Relaxed surfaces of Ho4Sb3 (I4/mmm)

Miller indices refer to the conventional cell with roughly a = 4.3 Å, c = 41.1 Å. A slab's termination, or an adsorbate's site, needn't be the most stable one. Unless it was free, the lattice is the bulk crystal's, which may come from another functional.

A (001) slab (8 Ho and 6 Sb atoms), relaxed in PBEsol with the first 6 atoms held:
14
Lattice="4.3138 0 0 0 4.3138 0 0 0 32.9902" pbc="T T F"
Sb 0 0 13.713
Ho 2.157 2.157 13.82
Ho 0 0 16.609
Sb 2.157 2.157 17.131
Ho 2.157 0 19.517
Ho 0 2.157 19.517
Sb 0 0 7.578
Ho 2.157 2.157 7.865
Ho 0 0 10.676
Sb 2.157 2.157 10.815
Sb 2.157 2.157 21.876
Ho 0 0 22.46
Ho 2.157 2.157 24.99
Sb 0 0 25.443

A (001) slab (8 Ho and 6 Sb atoms), relaxed in PBEsol with the first 6 atoms held:
14
Lattice="4.3138 0 0 0 4.3138 0 0 0 33.1093" pbc="T T F"
Sb 2.157 2.157 12.963
Ho 0 0 13.485
Ho 2.157 2.157 16.274
Sb 0 0 16.381
Sb 2.157 2.157 19.29
Ho 0 0 19.408
Ho 0 0 7.794
Sb 2.157 2.157 8.172
Ho 2.157 0 10.553
Ho 0 2.157 10.553
Sb 0 0 22.38
Ho 2.157 2.157 22.372
Ho 0 0 25.311
Sb 2.157 2.157 25.521

A (112) slab (32 Ho and 24 Sb atoms), relaxed in PBEsol:
56
Lattice="6.1006 0 0 0 20.784 0 0 0 26.7089" pbc="T T F"
Sb 0 2.454 7.644
Ho 3.05 2.937 7.885
Sb 3.05 5.798 8.044
Ho 0 5.652 8.4
Sb 0 8.67 8.487
Ho 1.519 20.67 8.661
Ho 4.582 20.67 8.661
Ho 3.05 8.731 8.825
Sb 3.05 11.749 8.925
Ho 0 11.606 9.227
Sb 0 14.665 9.281
Ho 3.05 14.654 9.665
Sb 3.05 18.058 9.846
Ho 0 17.497 9.968
Sb 3.05 1.876 10.704
Ho 0 2.428 10.767
Ho 3.05 5.194 11.141
Sb 0 5.291 11.315
Ho 0 8.305 11.595
Sb 3.05 8.169 11.706
Ho 1.508 20.126 11.809
Ho 4.592 20.126 11.809
Ho 3.05 11.179 12.004
Sb 0 11.278 12.145
Ho 0 14.297 12.413
Sb 3.05 14.165 12.562
Ho 3.05 17.062 12.865
Sb 0 17.554 12.995
Sb 0 1.44 13.714
Ho 3.05 1.931 13.844
Sb 3.05 4.829 14.146
Ho 0 4.696 14.296
Sb 0 7.715 14.564
Ho 3.05 7.814 14.705
Ho 1.508 19.652 14.9
Ho 4.592 19.652 14.9
Sb 3.05 10.824 15.003
Ho 0 10.688 15.114
Sb 0 13.702 15.394
Ho 3.05 13.799 15.568
Ho 0 16.566 15.942
Sb 3.05 17.117 16.004
Ho 0 1.497 16.741
Sb 3.05 0.936 16.863
Ho 3.05 4.339 17.044
Sb 0 4.328 17.428
Ho 0 7.388 17.482
Sb 3.05 7.244 17.784
Ho 3.05 10.262 17.884
Ho 1.519 19.108 18.048
Ho 4.582 19.108 18.048
Sb 0 10.324 18.222
Ho 0 13.342 18.309
Sb 3.05 13.196 18.665
Ho 3.05 16.056 18.824
Sb 0 16.539 19.065

A (114) slab (32 Ho and 24 Sb atoms), relaxed in PBEsol with the first 21 atoms held:
56
Lattice="6.1006 0 0 3.0503 21.445 0 0 0 27.6621" pbc="T T F"
Ho 3.05 4.594 11.536
Sb 6.101 4.696 11.567
Ho 6.101 16.922 12.013
Sb 3.05 17.422 12.161
Sb 3.05 7.485 12.394
Ho 6.101 7.598 12.428
Ho 3.05 10.376 13.252
Sb 6.101 10.489 13.286
Sb 6.101 0.552 13.519
Ho 3.05 1.052 13.667
Sb 3.05 13.278 14.113
Ho 6.101 13.38 14.144
Ho 4.575 19.276 14.302
Ho 7.626 19.276 14.302
Ho 6.101 3.726 14.461
Sb 3.05 3.828 14.491
Ho 3.05 16.055 14.937
Sb 6.101 16.555 15.085
Sb 6.101 6.617 15.318
Ho 3.05 6.731 15.352
Ho 6.101 9.508 16.176
Sb 6.1 2.402 7.617
Ho 3.05 2.831 7.931
Ho 4.555 21.146 8.273
Ho 7.644 21.147 8.272
Sb 3.05 5.627 8.506
Ho 6.101 5.454 8.759
Ho 3.05 18.036 9.2
Sb 6.1 18.528 9.185
Sb 6.101 8.404 9.353
Ho 3.05 8.438 9.639
Sb 3.05 11.382 10.22
Ho 6.101 11.203 10.456
Sb 3.05 1.386 10.574
Ho 6.1 1.916 10.721
Sb 6.1 14.192 11.031
Ho 3.05 14.147 11.336
Ho 4.535 20.181 11.376
Ho 7.666 20.182 11.376
Sb 3.05 9.649 16.143
Ho 6.101 0.15 16.502
Sb 6.101 21.067 16.525
Sb 6.101 12.451 17.013
Ho 3.05 12.53 17.175
Ho 3.05 2.923 17.264
Ho 4.571 18.316 17.348
Ho 7.63 18.316 17.349
Sb 6.101 2.84 17.562
Ho 6.1 15.253 17.783
Sb 3.05 15.68 18.049
Ho 6.101 5.796 18.109
Sb 3.05 5.722 18.345
Ho 3.05 8.719 18.928
Sb 6.101 8.555 19.198
Ho 6.101 11.366 19.749
Sb 3.05 11.582 20.083
